Relaxed structures: InAs0.9375Sb0.0625/In0.375Al0.625As0.875Sb0.125 on InAs(001)

Each layer is strained to the substrate's lattice, and an alloy is one quasirandom cell.

A superlattice of the two layers (Al15As45In33Sb3), relaxed in r2SCAN:
96
Lattice="8.6069 0 0 0 8.6069 0 0 0 35.403" pbc="T T T"
In 0.004 0.006 0.699
In 4.295 0.006 0.739
In 0.005 4.298 0.736
In 4.295 4.298 0.742
As 6.462 0 2.246
As 2.141 0.001 2.259
As 2.15 4.304 2.274
As 6.453 4.304 2.261
In 2.16 2.148 3.79
In 6.446 2.149 3.781
In 2.149 6.459 3.8
In 6.457 6.459 3.791
As 4.305 2.15 5.333
As 8.604 2.151 5.29
As 4.305 6.457 5.334
As 8.604 6.456 5.333
In 0 0.024 6.836
In -0.001 4.279 6.836
In 4.304 0 6.872
In 4.304 4.303 6.872
As 2.133 0.023 8.385
As 6.474 0.023 8.385
As 2.132 4.281 8.39
As 6.475 4.281 8.389
In 2.06 6.458 9.877
In 6.548 6.458 9.875
In 2.145 2.149 9.966
In 6.463 2.149 9.964
As 4.306 2.148 11.499
As 8.606 2.141 11.514
Sb 4.306 6.459 11.5
As 8.606 6.466 11.512
In 8.604 4.301 13.037
In 8.605 0.003 13.078
In 4.307 0.089 13.132
In 4.308 4.214 13.12
As 2.149 0.018 14.638
As 2.132 4.286 14.599
As 6.477 4.286 14.613
As 6.46 0.018 14.651
In 2.175 6.439 16.13
In 2.15 2.17 16.165
In 6.46 2.169 16.183
In 6.435 6.439 16.15
As 0.012 6.458 17.642
As 0.011 2.149 17.682
As 4.295 2.249 17.716
As 4.295 6.358 17.722
Al 4.297 4.297 19.129
In 4.291 0.005 19.156
In 0.016 4.311 19.173
In 0.018 8.599 19.181
As 2.278 4.297 20.61
As 6.339 4.297 20.555
As 2.162 0.009 20.737
As 6.451 0.009 20.676
Al 6.427 2.184 21.916
Al 6.424 6.427 21.877
Al 2.192 2.186 21.994
Al 2.194 6.424 21.952
As 8.575 6.348 23.144
As 8.572 2.257 23.216
As 4.353 2.153 23.332
As 4.349 6.454 23.265
Al 4.415 4.335 24.62
Al 8.493 4.336 24.594
Al 4.416 8.575 24.625
In 8.519 8.575 24.628
Sb 2.144 4.396 26.023
As 6.456 4.405 26.035
Sb 2.259 8.521 26.152
As 6.349 8.508 26.151
In 6.415 2.188 27.542
Al 6.42 6.42 27.532
In 2.182 2.2 27.708
Al 2.176 6.41 27.717
As 8.561 6.447 28.89
As 4.343 6.329 29.011
As 8.558 2.15 29.075
As 4.347 2.265 29.194
Al 4.33 4.339 30.543
In 8.574 4.346 30.516
In 4.328 8.56 30.511
In 8.575 8.555 30.507
As 2.241 4.327 31.936
As 6.358 4.329 31.996
As 2.148 8.587 32.014
As 6.452 8.586 32.073
Al 2.166 2.17 33.258
Al 6.438 2.17 33.295
Al 2.168 6.44 33.299
Al 6.435 6.44 33.339
As 0.007 2.172 34.554
As 4.293 2.153 34.589
As 0.008 6.436 34.583
As 4.291 6.455 34.619
